Relaxed structures: Fm-3m Co(100) on Fm-3m SrO(100)

2 cells of Co(100) on 1 of SrO(100), with [010] along [011]; the film is strained by +4.0% and +4.0% in the plane and −4.3% along its normal. The learned potential PET-MAD placed the film on the substrate, for up to three pairs of terminations. DFT then relaxed up to 6 Å on each side of the interface, with the rest of the substrate held and the rest of the film rigid, and the same atoms of each slab alone.

The interface (Co14O7Sr7), relaxed in r2SCAN+rVV10:
28
Lattice="3.6408 0 0 0 3.6408 0 0 0 43.2" pbc="T T F"
Sr 3.64 0 7.566
O 1.819 1.816 7.637
O 3.639 0.001 10.117
Sr 1.821 1.822 10.116
Sr 0 0 12.697
O 1.82 1.82 12.697
O 0 0 15.272
Sr 1.82 1.82 15.272
Sr 0 0 17.846
O 1.82 1.82 17.846
O 0.007 0.005 20.433
Sr 1.829 1.826 20.444
Sr 0.02 0.016 22.985
O 1.852 1.847 22.988
Co 1.903 1.894 25.396
Co 0.094 0.085 25.752
Co 1.917 0.086 27.228
Co 0.096 1.908 27.228
Co 0.099 0.089 28.9
Co 1.918 1.909 28.879
Co 1.92 0.09 30.532
Co 0.099 1.91 30.532
Co 0.099 0.09 32.207
Co 1.92 1.91 32.207
Co 1.92 0.09 33.882
Co 0.099 1.91 33.882
Co 0.099 0.09 35.557
Co 1.92 1.91 35.557

The strained slab of Fm-3m Co(100) alone (Co14), relaxed in r2SCAN+rVV10:
14
Lattice="3.6408 0 0 0 3.6408 0 0 0 24" pbc="T T F"
Co 0.106 0.097 7.053
Co 1.926 1.917 7.053
Co 1.926 0.097 8.671
Co 0.106 1.917 8.671
Co 0.106 0.097 10.341
Co 1.926 1.917 10.341
Co 1.926 0.097 12
Co 0.106 1.917 12
Co 0.106 0.097 13.675
Co 1.926 1.917 13.675
Co 1.926 0.097 15.35
Co 0.106 1.917 15.35
Co 0.106 0.097 17.025
Co 1.926 1.917 17.025
